Relaxed surfaces of InHgTl2O4 (P4/mmm)

Miller indices refer to the conventional cell with roughly a = 5.0 Å, c = 4.9 Å. A slab's termination, or an adsorbate's site, needn't be the most stable one. Unless it was free, the lattice is the bulk crystal's, which may come from another functional.

A (110) slab (3 Hg, 3 In, 12 O and 6 Tl atoms), relaxed in r2SCAN with the first 12 atoms held:
24
Lattice="4.954 0 0 0 7.0285 0 0 0 24.9428" pbc="T T F"
O 0 1.757 10.714
Tl 2.477 1.757 10.714
O 0 5.271 10.714
Tl 2.477 5.271 10.714
In 0 0 12.471
O 2.477 0 12.471
Hg 0 3.514 12.471
O 2.477 3.514 12.471
O 0 1.757 14.229
Tl 2.477 1.757 14.229
O 0 5.271 14.229
Tl 2.477 5.271 14.229
Tl 2.477 5.898 7.073
O 0 5.289 7.796
Hg 0 0.726 8.246
In 0 3.584 8.898
O 2.477 3.53 9.369
O 2.477 7.026 9.452
O 2.477 7.026 15.491
O 2.477 3.53 15.574
In 0 3.584 16.045
Hg 0 0.726 16.697
O 0 5.289 17.147
Tl 2.477 5.898 17.87

A (110) slab (3 Hg, 3 In, 12 O and 6 Tl atoms), relaxed in r2SCAN with the first 8 atoms held:
24
Lattice="4.954 0 0 0 7.0285 0 0 0 23.1857" pbc="T T F"
O 0 1.757 10.714
Tl 2.477 1.757 10.714
O 0 5.271 10.714
Tl 2.477 5.271 10.714
In 0 0 12.471
O 2.477 0 12.471
Hg 0 3.514 12.471
O 2.477 3.514 12.471
Tl 2.477 1.806 6.99
Tl 2.477 5.223 6.99
O 0 2.002 7.807
O 0 5.026 7.807
Hg 0 0 8.419
In 0 3.514 9.216
O 2.477 3.514 9.235
O 2.477 0 9.291
O 0 1.642 13.754
O 0 5.387 13.754
Tl 2.477 1.735 14.281
Tl 2.477 5.294 14.281
O 2.477 0 15.461
O 2.477 3.514 15.51
In 0 3.514 16.383
Hg 0 0 16.946
